Relaxed structures from a DFT study of these cases:
- the reaction Hf* + 4 F* → Hf vacancy + HfF4(g) at a top Hf atom (originally bonded to 6 F) on HfF4(100)
- the reaction Hf* + 4 F* + HCl(g) → Hf vacancy + HfF3Cl(g) + HF(g) at a top Hf atom (originally bonded to 6 F) on HfF4(100)
- the reaction HfCl* + 3 F* → Hf vacancy + HfF3Cl(g) at a top Hf atom (originally bonded to 6 F) on HfF4(100)
- the reaction Hf* + F* + HCl(g) → HfCl* + HF(g) at a top Hf atom (originally bonded to 6 F) on HfF4(100)
- the reaction Hf* + 4 F* + SiCl4(g) → Hf vacancy + HfF3Cl(g) + SiFCl3(g) at a top Hf atom (originally bonded to 6 F) on HfF4(100)
- the etch reaction HfF4(s) + HCl(g) → HfF3Cl(g) + HF(g) of bulk HfF4 (C2/c)
- a top Hf atom (originally bonded to 6 F) carrying 1 Cl (the surface has 1 F fewer) on HfF4(100)
- the reaction Hf* + F* + SiCl4(g) → HfCl* + SiFCl3(g) at a top Hf atom (originally bonded to 6 F) on HfF4(100)

They can include metastable forms and reference structures, such as a clean host or a free molecule. Learned potentials proposed many of the starting structures, and made any amorphous part.

A slab (124 F and 31 Hf atoms), relaxed in r2SCAN+rVV10 with the first 54 atoms held:
155
Lattice="12.5099 0 0 -3.1301 12.1119 0 0 0 32.5" pbc="T T F"
F 6.862 3.337 6
F -0.847 4.198 6.009
F -0.958 9.393 6
F 3.844 10.254 6.009
F 12.185 1.041 6.611
F 3.534 3.062 6.595
F 4.365 7.097 6.611
F 8.224 9.118 6.595
F 9.27 5.714 6.898
F 1.45 11.769 6.898
F 7.005 0.626 7.086
F -0.815 6.682 7.086
F 9.272 3.13 7.294
F 1.452 9.186 7.294
Hf 7.364 2.529 7.61
Hf 10.753 4.718 7.566
Hf -0.456 8.585 7.61
Hf 2.933 10.774 7.566
F 1.586 2.205 8.095
F 6.276 8.261 8.095
F 4.196 5.037 8.199
F 8.885 11.093 8.199
F 5.468 2.561 8.308
F 10.158 8.617 8.308
F 11.482 2.902 8.389
F 3.661 8.958 8.389
Hf -0.117 1.059 8.47
Hf 3.429 3.119 8.461
Hf 4.573 7.115 8.47
Hf 8.118 9.175 8.461
F 7.421 4.031 8.985
F -0.319 5.206 9.028
F -0.399 10.087 8.985
F 4.371 11.262 9.028
F 1.973 4.347 9.243
F 6.662 10.404 9.243
F 10.512 0.708 9.254
F 3.602 1.217 9.28
F 8.157 1.512 9.276
F 6.129 6.044 9.302
F 2.691 6.764 9.254
F 8.292 7.274 9.28
F 0.337 7.568 9.277
F -1.691 12.1 9.302
F 9.638 5.04 9.384
F 1.818 11.096 9.384
F 0.243 1.979 10.409
F 4.248 3.604 10.396
Hf 7.881 5.522 10.368
Hf 1.084 5.927 10.354
F 4.932 8.034 10.41
F 8.938 9.661 10.396
Hf 0.06 11.578 10.368
Hf 5.774 11.983 10.354
F 7.17 0.34 11.445
F 8.668 3.871 11.389
F 6.281 4.592 11.412
F 2.771 5.39 11.429
F -0.665 6.346 11.39
F -1.517 10.652 11.394
F 7.457 11.449 11.414
F 4.687 0.373 11.495
F 2.304 0.952 11.486
F 9.419 1.502 11.545
F 0.614 4.204 11.486
F 9.328 6.443 11.534
F 6.97 6.982 11.503
F 1.652 7.557 11.533
F 0.856 9.981 11.497
F 5.287 10.259 11.452
F 0.01 0.375 12.282
Hf 0.908 2.264 12.324
Hf 4.388 4.422 12.319
F 4.683 6.443 12.345
Hf 5.616 8.324 12.342
Hf 9.083 10.482 12.295
F 2.779 3.097 12.41
F 7.483 9.139 12.356
F 3.614 8.61 12.745
F 9.867 8.633 12.709
F 5.16 2.545 12.757
F 11.432 2.551 12.764
F 10.396 4.748 12.993
F -0.251 8.131 12.979
Hf 5.961 0.695 13.135
Hf 9.405 2.91 13.11
Hf 10.652 6.785 13.113
Hf 1.621 8.919 13.129
F 2.528 10.789 13.102
F 7.534 2.089 13.248
F 8.084 4.383 13.769
F 3.973 0.432 13.905
F 1.59 1.195 13.949
F 5.632 4.742 13.913
F 5.629 9.667 13.938
F -2.055 10.795 13.877
F 4.506 11.822 13.937
F 9.755 1.009 14.042
F 0.92 3.57 14.016
F 3.127 4.934 14.034
F -0.225 5.788 13.954
F 6.351 7.239 14
F 7.914 10.983 13.956
F 8.898 6.643 14.147
F 1.875 7.08 14.138
F 0.342 10.118 14.196
F 10.011 3.277 15.037
F -1.499 7.641 15.012
F 5.988 1.2 15.139
Hf 1.373 5.24 15.068
Hf 7.114 5.652 15.128
F 2.549 9.263 15.09
Hf 6.181 11.351 15.073
Hf -0.692 11.757 15.099
F 6.915 3.605 15.808
F 0.676 0.089 16.049
F 7.05 9.764 16.032
F 2.824 1.384 16.147
F -0.221 4.371 16.12
F 8.317 0.739 16.198
F 4.555 10.446 16.183
F 8.769 5.162 16.325
F 5.61 5.732 16.298
F -1.073 10.057 16.26
F 1.055 11.425 16.264
F 10.645 0.006 16.434
F 0.743 6.705 16.367
F 7.543 7.294 16.364
F 2.371 4.168 16.456
Hf 2.645 10.287 16.864
Hf 6.904 1.997 16.994
Hf 10.413 4.096 17.009
Hf -0.851 8.083 16.976
F 11.33 2.273 17.095
F 4.908 2.679 17.061
F 10.881 6.16 17.148
F 9.685 8.58 17.144
F 1.016 9.027 17.126
F 8.757 2.877 17.395
F 6.202 0.062 17.503
Hf 7.661 8.717 17.798
Hf 12.13 0.457 17.893
Hf 3.034 2.564 17.888
F 1.079 2.068 18.064
F 5.839 8.86 18.278
F 8.236 10.596 18.297
F 3.12 9.564 18.508
F -1.96 11.683 18.566
F 6.743 2.253 18.844
F -0.784 8.085 18.842
F 3.648 1.132 18.931
F 10.616 4.179 18.863
F 3.116 4.006 19.088
F 8.183 7.613 19.23
F 11.208 0.947 19.455

A slab (124 F and 31 Hf atoms), relaxed in r2SCAN+rVV10 with the first 54 atoms held:
155
Lattice="12.5099 0 0 -3.1301 12.1119 0 0 0 32.5" pbc="T T F"
F 6.862 3.337 6
F -0.847 4.198 6.009
F -0.958 9.393 6
F 3.844 10.254 6.009
F 12.185 1.041 6.611
F 3.534 3.062 6.595
F 4.365 7.097 6.611
F 8.224 9.118 6.595
F 9.27 5.714 6.898
F 1.45 11.769 6.898
F 7.005 0.626 7.086
F -0.815 6.682 7.086
F 9.272 3.13 7.294
F 1.452 9.186 7.294
Hf 7.364 2.529 7.61
Hf 10.753 4.718 7.566
Hf -0.456 8.585 7.61
Hf 2.933 10.774 7.566
F 1.586 2.205 8.095
F 6.276 8.261 8.095
F 4.196 5.037 8.199
F 8.885 11.093 8.199
F 5.468 2.561 8.308
F 10.158 8.617 8.308
F 11.482 2.902 8.389
F 3.661 8.958 8.389
Hf -0.117 1.059 8.47
Hf 3.429 3.119 8.461
Hf 4.573 7.115 8.47
Hf 8.118 9.175 8.461
F 7.421 4.031 8.985
F -0.319 5.206 9.028
F -0.399 10.087 8.985
F 4.371 11.262 9.028
F 1.973 4.347 9.243
F 6.662 10.404 9.243
F 10.512 0.708 9.254
F 3.602 1.217 9.28
F 8.157 1.512 9.276
F 6.129 6.044 9.302
F 2.691 6.764 9.254
F 8.292 7.274 9.28
F 0.337 7.568 9.277
F -1.691 12.1 9.302
F 9.638 5.04 9.384
F 1.818 11.096 9.384
F 0.243 1.979 10.409
F 4.248 3.604 10.396
Hf 7.881 5.522 10.368
Hf 1.084 5.927 10.354
F 4.932 8.034 10.41
F 8.938 9.661 10.396
Hf 0.06 11.578 10.368
Hf 5.774 11.983 10.354
F -0.709 6.415 11.333
F 7.182 0.294 11.431
F 8.699 3.923 11.442
F 6.294 4.596 11.448
F 2.789 5.395 11.413
F 0.843 9.916 11.386
F 5.29 10.239 11.431
F -1.529 10.676 11.437
F 7.445 11.433 11.419
F 4.641 0.406 11.526
F 2.286 0.954 11.476
F 9.491 1.529 11.477
F 0.607 4.214 11.478
F 9.339 6.438 11.511
F 6.967 6.966 11.538
F 1.591 7.513 11.58
F -0.027 0.394 12.306
Hf 0.922 2.251 12.33
Hf 4.385 4.435 12.314
Hf 5.592 8.346 12.34
Hf 9.058 10.483 12.333
F 2.783 3.098 12.375
F 4.697 6.446 12.355
F 7.476 9.11 12.379
F 5.169 2.603 12.727
F 3.588 8.593 12.725
F 9.888 8.622 12.745
F 11.447 2.59 12.774
F 2.569 10.81 12.922
F 7.562 2.072 13.006
Hf 5.961 0.733 13.134
Hf 9.43 2.843 13.101
F 10.331 4.766 13.148
Hf 10.69 6.761 13.059
Hf 1.607 8.984 13.109
F -0.255 8.141 13.171
F -0.048 5.73 13.643
F 0.223 10.401 13.791
F 1.645 1.126 13.938
F 8.037 4.223 13.896
F 5.527 9.73 13.898
F 9.666 0.931 13.958
F 0.981 3.506 14.028
F 5.637 4.836 14.021
F 3.157 4.919 14.01
F 8.716 6.672 13.975
F -2.211 10.83 13.956
F 7.82 10.948 13.951
F 4.164 0.519 14.109
F 6.263 7.296 14.086
F 4.336 11.88 14.119
F 1.95 7.106 14.159
F 6.14 1.756 14.978
F 9.969 3.146 15.045
Hf 1.371 5.28 14.994
Hf 7.239 5.702 15.004
F -1.572 7.143 15.042
F 2.211 9.444 14.994
Hf 6.097 11.325 15.139
Hf -0.669 11.704 15.107
F -0.331 4.438 15.923
F -1.069 9.723 15.89
F 6.975 9.602 15.966
F 2.811 1.376 16.126
F 8.971 5.317 16.11
F 8.385 0.879 16.204
F 6.705 4.142 16.228
F 0.689 6.683 16.31
F 4.571 10.524 16.28
F 0.874 11.227 16.336
F 2.304 4.185 16.413
F -2.281 11.948 16.355
F 7.545 11.995 16.376
F 7.006 6.987 16.571
F 9.492 8.304 16.741
Hf 6.857 2.074 16.945
F 11.322 2.222 16.955
Hf 10.435 4.062 16.976
Hf -0.945 7.984 16.956
F 6.106 0.179 17.072
F 4.847 2.725 17.08
F 3.409 8.378 17.097
Hf 2.611 10.104 17.057
F 8.669 3.067 17.336
F 0.851 8.925 17.335
F -1.553 6.063 17.433
Hf 7.653 8.671 17.735
Hf 12.047 0.467 17.949
Hf 2.962 2.56 17.859
F 0.995 2.093 17.972
F 8.524 10.451 18.108
F 5.999 9.158 18.495
F -1.319 8.424 18.731
F 6.729 2.104 18.81
F 10.734 3.929 18.82
F 3.512 1.129 18.925
F 2.61 10.361 18.904
F 3.034 4.023 19.04
F 10.582 0.762 19.089
F 8.236 7.464 19.057
F -2.342 12.049 19.257

A slab (124 F and 31 Hf atoms), relaxed in r2SCAN+rVV10 with the first 54 atoms held:
155
Lattice="12.5099 0 0 -3.1301 12.1119 0 0 0 32.5" pbc="T T F"
F 6.862 3.337 6
F -0.847 4.198 6.009
F -0.958 9.393 6
F 3.844 10.254 6.009
F 12.185 1.041 6.611
F 3.534 3.062 6.595
F 4.365 7.097 6.611
F 8.224 9.118 6.595
F 9.27 5.714 6.898
F 1.45 11.769 6.898
F 7.005 0.626 7.086
F -0.815 6.682 7.086
F 9.272 3.13 7.294
F 1.452 9.186 7.294
Hf 7.364 2.529 7.61
Hf 10.753 4.718 7.566
Hf -0.456 8.585 7.61
Hf 2.933 10.774 7.566
F 1.586 2.205 8.095
F 6.276 8.261 8.095
F 4.196 5.037 8.199
F 8.885 11.093 8.199
F 5.468 2.561 8.308
F 10.158 8.617 8.308
F 11.482 2.902 8.389
F 3.661 8.958 8.389
Hf -0.117 1.059 8.47
Hf 3.429 3.119 8.461
Hf 4.573 7.115 8.47
Hf 8.118 9.175 8.461
F 7.421 4.031 8.985
F -0.319 5.206 9.028
F -0.399 10.087 8.985
F 4.371 11.262 9.028
F 1.973 4.347 9.243
F 6.662 10.404 9.243
F 10.512 0.708 9.254
F 3.602 1.217 9.28
F 8.157 1.512 9.276
F 6.129 6.044 9.302
F 2.691 6.764 9.254
F 8.292 7.274 9.28
F 0.337 7.568 9.277
F -1.691 12.1 9.302
F 9.638 5.04 9.384
F 1.818 11.096 9.384
F 0.243 1.979 10.409
F 4.248 3.604 10.396
Hf 7.881 5.522 10.368
Hf 1.084 5.927 10.354
F 4.932 8.034 10.41
F 8.938 9.661 10.396
Hf 0.06 11.578 10.368
Hf 5.774 11.983 10.354
F 7.156 0.322 11.448
F 8.652 3.869 11.398
F 0.62 4.167 11.371
F 6.277 4.602 11.412
F 2.764 5.394 11.44
F -1.509 10.651 11.402
F 7.471 11.461 11.406
F 4.686 0.357 11.514
F 2.315 0.965 11.494
F -0.633 6.302 11.451
F 6.973 6.99 11.501
F 1.665 7.582 11.503
F 0.874 9.992 11.505
F 5.294 10.261 11.453
F 9.39 1.489 11.557
F 9.326 6.434 11.552
F 0.041 0.372 12.297
Hf 0.9 2.28 12.319
Hf 4.381 4.428 12.326
F 4.688 6.451 12.348
Hf 5.616 8.326 12.34
Hf 9.088 10.483 12.293
F 7.48 9.149 12.359
F 2.772 3.114 12.462
F 11.399 2.507 12.708
F 3.612 8.627 12.748
F 9.855 8.631 12.697
F 5.157 2.544 12.752
F -0.258 8.111 12.948
F 10.413 4.74 12.963
Hf 5.961 0.694 13.138
Hf 9.408 2.917 13.106
Hf 1.609 8.894 13.13
F 7.529 2.092 13.245
Hf 10.648 6.788 13.151
F 2.498 10.793 13.201
F 0.725 3.789 13.776
F 8.099 4.367 13.824
F 3.941 0.487 13.927
F 5.652 4.737 13.906
F 5.636 9.667 13.936
F -2.069 10.804 13.898
F 7.906 11.012 13.942
F 4.518 11.83 13.936
F 1.579 1.253 14.006
F 3.167 5.001 14.038
F 1.804 7.006 14.048
F 6.366 7.239 14.005
F 9.744 1.042 14.086
F -0.389 5.844 14.236
F 8.91 6.621 14.203
F 0.29 10.098 14.163
F 10.085 3.324 15.021
F -1.563 7.854 14.976
F 5.988 1.219 15.14
Hf 1.393 5.195 15.108
Hf 7.093 5.653 15.149
F 2.513 9.133 15.111
Hf 6.192 11.349 15.072
Hf -0.683 11.75 15.101
F 2.219 3.252 15.488
F 6.847 3.605 15.847
F 0.66 0.108 16.033
F 7.087 9.76 16.013
F 4.571 10.396 16.149
F 1.179 11.328 16.09
F 8.297 0.695 16.227
F -0.097 4.307 16.267
F 5.554 5.733 16.281
F 0.72 6.795 16.303
F -1.043 10.119 16.328
F 8.713 5.135 16.371
F 7.5 7.283 16.415
F 10.636 0.001 16.454
F 2.904 1.073 16.547
Hf -0.834 8.093 16.928
Hf 2.683 10.219 16.854
Hf 6.891 1.969 16.987
Hf 10.41 4.11 16.984
F 2.455 4.983 16.965
F 10.869 6.153 16.963
F 11.287 2.271 17.115
F 4.826 2.637 17.061
F 9.693 8.588 17.137
F 1.009 9.058 17.221
F 8.744 2.852 17.364
Hf 2.858 2.966 17.405
F 6.178 0.02 17.496
Hf 7.697 8.751 17.799
Hf 12.16 0.496 17.881
F 1.09 2.214 17.947
F 5.899 9.026 18.318
F 8.358 10.621 18.277
F 3.163 9.54 18.521
F -1.88 11.86 18.6
F 6.694 2.229 18.831
F 10.561 4.255 18.84
F -0.825 7.95 18.794
F 3.237 3.443 19.18
F 8.175 7.639 19.239
F 11.263 0.976 19.461

A slab (124 F and 31 Hf atoms), relaxed in r2SCAN+rVV10 with the first 54 atoms held:
155
Lattice="12.5099 0 0 -3.1301 12.1119 0 0 0 32.5" pbc="T T F"
F 6.862 3.337 6
F -0.847 4.198 6.009
F -0.958 9.393 6
F 3.844 10.254 6.009
F 12.185 1.041 6.611
F 3.534 3.062 6.595
F 4.365 7.097 6.611
F 8.224 9.118 6.595
F 9.27 5.714 6.898
F 1.45 11.769 6.898
F 7.005 0.626 7.086
F -0.815 6.682 7.086
F 9.272 3.13 7.294
F 1.452 9.186 7.294
Hf 7.364 2.529 7.61
Hf 10.753 4.718 7.566
Hf -0.456 8.585 7.61
Hf 2.933 10.774 7.566
F 1.586 2.205 8.095
F 6.276 8.261 8.095
F 4.196 5.037 8.199
F 8.885 11.093 8.199
F 5.468 2.561 8.308
F 10.158 8.617 8.308
F 11.482 2.902 8.389
F 3.661 8.958 8.389
Hf -0.117 1.059 8.47
Hf 3.429 3.119 8.461
Hf 4.573 7.115 8.47
Hf 8.118 9.175 8.461
F 7.421 4.031 8.985
F -0.319 5.206 9.028
F -0.399 10.087 8.985
F 4.371 11.262 9.028
F 1.973 4.347 9.243
F 6.662 10.404 9.243
F 10.512 0.708 9.254
F 3.602 1.217 9.28
F 8.157 1.512 9.276
F 6.129 6.044 9.302
F 2.691 6.764 9.254
F 8.292 7.274 9.28
F 0.337 7.568 9.277
F -1.691 12.1 9.302
F 9.638 5.04 9.384
F 1.818 11.096 9.384
F 0.243 1.979 10.409
F 4.248 3.604 10.396
Hf 7.881 5.522 10.368
Hf 1.084 5.927 10.354
F 4.932 8.034 10.41
F 8.938 9.661 10.396
Hf 0.06 11.578 10.368
Hf 5.774 11.983 10.354
F 2.792 5.42 11.405
F -0.671 6.354 11.387
F 5.297 10.246 11.436
F -1.541 10.648 11.395
F 7.454 11.449 11.423
F 7.175 0.285 11.456
F 4.683 0.414 11.502
F 2.288 0.911 11.509
F 9.447 1.51 11.51
F 8.659 3.9 11.455
F 0.612 4.217 11.461
F 6.288 4.608 11.452
F 9.351 6.424 11.506
F 6.976 6.975 11.539
F 1.617 7.59 11.492
F 0.836 9.996 11.487
F -0.008 0.386 12.343
Hf 0.919 2.283 12.347
F 2.787 3.078 12.302
Hf 4.369 4.433 12.314
Hf 5.596 8.337 12.334
Hf 9.07 10.478 12.307
F 4.697 6.454 12.374
F 7.461 9.136 12.377
F 11.421 2.573 12.718
F 3.6 8.636 12.697
F 9.84 8.607 12.707
F 5.163 2.599 12.786
F -0.282 8.153 13.012
Hf 5.94 0.714 13.133
F 7.553 2.043 13.11
Hf 9.437 2.85 13.111
F 10.319 4.754 13.09
Hf 10.698 6.762 13.093
Hf 1.61 8.919 13.124
F 2.511 10.801 13.081
F 3.164 4.856 13.944
F -0.2 5.798 13.945
F 5.554 9.71 13.913
F -2.103 10.774 13.877
F 4.036 0.459 13.996
F 9.696 0.944 14.024
F 1.649 1.193 13.961
F 0.941 3.586 13.961
F 8.053 4.173 13.967
F 5.657 4.834 14.016
F 8.702 6.617 13.971
F 1.889 7.084 13.984
F 7.862 10.952 13.991
F 6.276 7.297 14.098
F 0.305 10.157 14.145
F 4.377 11.847 14.081
F 10.117 3.189 15.024
Hf 7.225 5.69 15.009
F -1.727 7.53 14.994
F 6.029 1.555 15.067
F 2.481 9.256 15.104
Hf 6.115 11.313 15.113
Hf -0.734 11.734 15.095
Hf 1.505 5.311 15.173
F 0.592 0.064 16.005
F 6.973 9.625 16.005
F 8.949 5.281 16.112
F 8.276 0.788 16.215
F 6.666 4.099 16.235
F -0.17 4.431 16.192
F 2.875 6.147 16.213
F 0.477 6.87 16.182
F -1.201 9.995 16.192
F 4.522 10.415 16.24
F 2.785 1.215 16.283
F 2.252 3.719 16.281
F 0.977 11.332 16.258
F 7.43 12.019 16.491
F 7.027 6.959 16.595
F 9.443 8.392 16.942
Hf 2.573 10.261 16.897
Hf 6.856 2.095 16.96
Hf 10.475 4.094 16.968
Hf -0.985 8.083 16.955
F 11.311 2.218 17.075
F 4.846 2.654 17.148
F 8.689 3.012 17.22
F 0.924 9.034 17.218
F 6.113 0.114 17.32
F 10.873 6.142 17.332
Hf 7.542 8.645 17.809
Hf 12.098 0.389 17.887
Hf 2.933 2.535 17.918
F 0.996 1.98 18.171
F 5.748 8.892 18.346
F 8.213 10.477 18.284
F -1.991 11.573 18.495
F 3.044 9.687 18.6
F 6.822 2.13 18.827
F 10.554 4.044 18.834
F -1.089 8.31 18.805
F 2.949 4.078 18.995
F 3.585 1.176 19.05
F 8.115 7.553 19.227
F 11.147 0.819 19.448

A slab (124 F and 31 Hf atoms), relaxed in r2SCAN+rVV10 with the first 54 atoms held:
155
Lattice="12.5099 0 0 -3.1301 12.1119 0 0 0 32.5" pbc="T T F"
F 6.862 3.337 6
F -0.847 4.198 6.009
F -0.958 9.393 6
F 3.844 10.254 6.009
F 12.185 1.041 6.611
F 3.534 3.062 6.595
F 4.365 7.097 6.611
F 8.224 9.118 6.595
F 9.27 5.714 6.898
F 1.45 11.769 6.898
F 7.005 0.626 7.086
F -0.815 6.682 7.086
F 9.272 3.13 7.294
F 1.452 9.186 7.294
Hf 7.364 2.529 7.61
Hf 10.753 4.718 7.566
Hf -0.456 8.585 7.61
Hf 2.933 10.774 7.566
F 1.586 2.205 8.095
F 6.276 8.261 8.095
F 4.196 5.037 8.199
F 8.885 11.093 8.199
F 5.468 2.561 8.308
F 10.158 8.617 8.308
F 11.482 2.902 8.389
F 3.661 8.958 8.389
Hf -0.117 1.059 8.47
Hf 3.429 3.119 8.461
Hf 4.573 7.115 8.47
Hf 8.118 9.175 8.461
F 7.421 4.031 8.985
F -0.319 5.206 9.028
F -0.399 10.087 8.985
F 4.371 11.262 9.028
F 1.973 4.347 9.243
F 6.662 10.404 9.243
F 10.512 0.708 9.254
F 3.602 1.217 9.28
F 8.157 1.512 9.276
F 6.129 6.044 9.302
F 2.691 6.764 9.254
F 8.292 7.274 9.28
F 0.337 7.568 9.277
F -1.691 12.1 9.302
F 9.638 5.04 9.384
F 1.818 11.096 9.384
F 0.243 1.979 10.409
F 4.248 3.604 10.396
Hf 7.881 5.522 10.368
Hf 1.084 5.927 10.354
F 4.932 8.034 10.41
F 8.938 9.661 10.396
Hf 0.06 11.578 10.368
Hf 5.774 11.983 10.354
F 7.17 0.34 11.445
F 8.668 3.871 11.388
F 6.281 4.592 11.412
F 2.771 5.39 11.43
F -0.665 6.346 11.39
F -1.517 10.652 11.395
F 7.457 11.448 11.414
F 4.688 0.373 11.495
F 2.304 0.952 11.486
F 9.419 1.501 11.546
F 0.614 4.204 11.486
F 9.328 6.442 11.534
F 6.97 6.982 11.503
F 1.653 7.557 11.533
F 0.857 9.981 11.497
F 5.287 10.259 11.452
F 0.01 0.375 12.281
Hf 0.907 2.264 12.324
Hf 4.388 4.422 12.319
F 4.683 6.443 12.345
Hf 5.615 8.324 12.342
Hf 9.083 10.482 12.295
F 2.779 3.097 12.41
F 7.483 9.138 12.357
F 3.614 8.61 12.745
F 9.868 8.633 12.708
F 5.16 2.544 12.757
F 11.432 2.551 12.765
F 10.397 4.748 12.992
F -0.251 8.131 12.979
Hf 5.962 0.695 13.135
Hf 9.404 2.91 13.11
Hf 10.652 6.785 13.114
Hf 1.621 8.919 13.129
F 2.529 10.789 13.103
F 7.534 2.089 13.248
F 8.084 4.384 13.767
F 3.973 0.432 13.904
F 1.588 1.195 13.949
F 5.631 4.742 13.914
F 5.629 9.667 13.938
F -2.056 10.795 13.878
F 4.507 11.822 13.937
F 9.755 1.01 14.043
F 0.92 3.57 14.016
F 3.127 4.934 14.034
F -0.226 5.788 13.957
F 6.351 7.239 14
F 7.913 10.984 13.955
F 8.899 6.642 14.149
F 1.874 7.079 14.137
F 0.341 10.118 14.195
F 10.01 3.278 15.037
F -1.499 7.644 15.011
F 5.989 1.198 15.139
Hf 1.373 5.24 15.068
Hf 7.114 5.651 15.128
F 2.548 9.262 15.091
Hf 6.181 11.352 15.073
Hf -0.691 11.758 15.098
F 6.917 3.603 15.805
F 7.049 9.764 16.032
F 0.678 0.089 16.051
F 2.826 1.386 16.143
F -0.221 4.37 16.122
F 8.318 0.738 16.199
F 4.554 10.446 16.182
F 8.767 5.161 16.327
F 5.612 5.729 16.299
F -1.073 10.057 16.26
F 1.055 11.425 16.264
F 10.646 0.006 16.433
F 0.743 6.705 16.367
F 7.543 7.295 16.362
F 2.37 4.169 16.458
Hf 2.645 10.287 16.864
Hf 6.903 1.997 16.994
Hf 10.413 4.097 17.01
Hf -0.852 8.084 16.975
F 11.329 2.274 17.099
F 4.909 2.682 17.058
F 10.88 6.161 17.145
F 9.685 8.582 17.146
F 1.016 9.027 17.126
F 8.757 2.876 17.397
F 6.202 0.062 17.503
Hf 7.66 8.716 17.797
Hf 12.13 0.455 17.894
Hf 3.035 2.563 17.886
F 1.082 2.064 18.062
F 5.837 8.856 18.275
F 8.231 10.596 18.299
F 3.119 9.564 18.508
F -1.962 11.678 18.568
F 6.74 2.254 18.844
F -0.783 8.083 18.842
F 3.652 1.126 18.921
F 10.611 4.185 18.864
F 3.121 4 19.092
F 8.182 7.61 19.228
F 11.213 0.948 19.458

A slab (124 F and 31 Hf atoms), relaxed in r2SCAN+rVV10 with the first 54 atoms held:
155
Lattice="12.5099 0 0 -3.1301 12.1119 0 0 0 32.5" pbc="T T F"
F 6.862 3.337 6
F -0.847 4.198 6.009
F -0.958 9.393 6
F 3.844 10.254 6.009
F 12.185 1.041 6.611
F 3.534 3.062 6.595
F 4.365 7.097 6.611
F 8.224 9.118 6.595
F 9.27 5.714 6.898
F 1.45 11.769 6.898
F 7.005 0.626 7.086
F -0.815 6.682 7.086
F 9.272 3.13 7.294
F 1.452 9.186 7.294
Hf 7.364 2.529 7.61
Hf 10.753 4.718 7.566
Hf -0.456 8.585 7.61
Hf 2.933 10.774 7.566
F 1.586 2.205 8.095
F 6.276 8.261 8.095
F 4.196 5.037 8.199
F 8.885 11.093 8.199
F 5.468 2.561 8.308
F 10.158 8.617 8.308
F 11.482 2.902 8.389
F 3.661 8.958 8.389
Hf -0.117 1.059 8.47
Hf 3.429 3.119 8.461
Hf 4.573 7.115 8.47
Hf 8.118 9.175 8.461
F 7.421 4.031 8.985
F -0.319 5.206 9.028
F -0.399 10.087 8.985
F 4.371 11.262 9.028
F 1.973 4.347 9.243
F 6.662 10.404 9.243
F 10.512 0.708 9.254
F 3.602 1.217 9.28
F 8.157 1.512 9.276
F 6.129 6.044 9.302
F 2.691 6.764 9.254
F 8.292 7.274 9.28
F 0.337 7.568 9.277
F -1.691 12.1 9.302
F 9.638 5.04 9.384
F 1.818 11.096 9.384
F 0.243 1.979 10.409
F 4.248 3.604 10.396
Hf 7.881 5.522 10.368
Hf 1.084 5.927 10.354
F 4.932 8.034 10.41
F 8.938 9.661 10.396
Hf 0.06 11.578 10.368
Hf 5.774 11.983 10.354
F 7.169 0.312 11.441
F 6.267 4.617 11.401
F 2.777 5.398 11.425
F -0.657 6.326 11.408
F -1.513 10.647 11.407
F 7.463 11.458 11.408
F 4.702 0.365 11.485
F 2.299 0.931 11.507
F 8.613 3.894 11.46
F 0.617 4.201 11.484
F 9.327 6.451 11.523
F 6.97 6.991 11.496
F 1.671 7.574 11.5
F 0.883 9.975 11.473
F 5.303 10.255 11.453
F 9.423 1.508 11.551
F 0.015 0.377 12.298
Hf 0.906 2.276 12.323
Hf 4.387 4.424 12.323
Hf 5.62 8.322 12.344
Hf 9.071 10.481 12.29
F 2.777 3.083 12.374
F 4.683 6.455 12.382
F 7.486 9.142 12.362
F 5.172 2.555 12.731
F 9.868 8.63 12.691
F 11.435 2.553 12.758
F 3.624 8.642 12.751
F 10.344 4.74 12.967
F -0.227 8.082 12.985
Hf 5.967 0.703 13.134
Hf 9.414 2.899 13.142
Hf 10.635 6.777 13.125
Hf 1.628 8.902 13.116
F 7.537 2.071 13.187
F 2.509 10.801 13.169
F 3.953 0.532 13.836
F 5.7 4.73 13.898
F 5.64 9.671 13.943
F -2.122 10.779 13.888
F 4.511 11.834 13.939
F 1.574 1.217 13.984
F 0.93 3.587 14.017
F 3.171 4.874 14.004
F 1.903 7.022 14.033
F 6.397 7.257 13.999
F 0.259 10.154 14.007
F 7.88 11.002 13.959
F 9.748 1.028 14.086
F 8.097 4.215 14.051
F -0.343 5.784 14.058
F 8.866 6.573 14.155
F 10.199 3.287 15.035
F -1.577 7.746 14.973
Hf -0.657 11.733 14.966
F 6.007 1.311 15.134
Hf 1.413 5.263 15.075
F 2.401 9.192 15.14
Hf 6.159 11.342 15.093
Hf 7.051 5.672 15.194
F 1.216 11.386 15.929
F 0.698 0.015 16.037
F 7.05 9.783 16.068
F 4.5 10.39 16.121
F 8.321 0.726 16.188
F 6.613 3.726 16.17
F -0.155 4.382 16.207
F 5.444 5.95 16.167
F 0.675 6.844 16.24
F -0.964 10.102 16.226
F 2.861 1.159 16.27
F 8.727 5.158 16.374
F 10.655 0.039 16.502
F 7.487 7.297 16.483
F 2.445 4.735 16.56
Hf -0.85 8.112 16.919
Hf 2.61 10.252 16.942
Hf 10.435 4.147 16.969
F 9.683 8.65 16.987
Hf 6.92 1.957 17.055
F 10.857 6.191 17.076
F 11.407 2.292 17.215
F 8.802 2.853 17.248
F 0.98 9.044 17.274
F 3.259 12.093 17.504
F 4.817 2.022 17.576
Hf 12.235 0.529 17.815
Hf 7.768 8.797 17.816
F 1.291 1.958 18.07
F 8.613 10.637 18.222
Hf 3.168 1.043 18.332
F 3.266 9.366 18.448
F 1.06 11.474 18.431
F 6.092 9.302 18.529
F -1.54 11.787 18.472
F 10.531 4.213 18.836
F -0.96 8.124 18.791
F 7.007 2.149 18.918
F 8.306 7.657 19.212
F 11.579 0.83 19.545
F 3.337 1.809 20.025
